Relaxed structures from a DFT study of a free-standing (010) film of 2 cation layers cut from polar orthorhombic (Pca21) HfO2; polar axis c, in-plane lattice relaxed, with areas as cut, bare

They can include metastable forms, forms that only their symmetry keeps from distorting, and reference structures, such as a clean host or a free molecule. Many lattices were held, and may come from another functional. Learned potentials proposed many of the starting structures, and made any amorphous part.

A film (4 Hf and 8 O atoms), relaxed in r2SCAN+rVV10 with the lattice free:
12
Lattice="5.3195 0.0003 0 0.0003 5.1296 0 0 0 18.2" pbc="T T F"
O 4.974 1.009 6.994
O 2.314 1.53 6.994
Hf 1.162 0.374 8.053
Hf 3.822 2.165 8.053
O 5.223 3.768 8.64
O 2.563 3.9 8.639
O 5.226 1.204 9.559
O 2.566 1.335 9.559
Hf 1.164 2.939 10.145
Hf 3.824 4.73 10.145
O 4.98 3.579 11.206
O 2.32 4.09 11.206
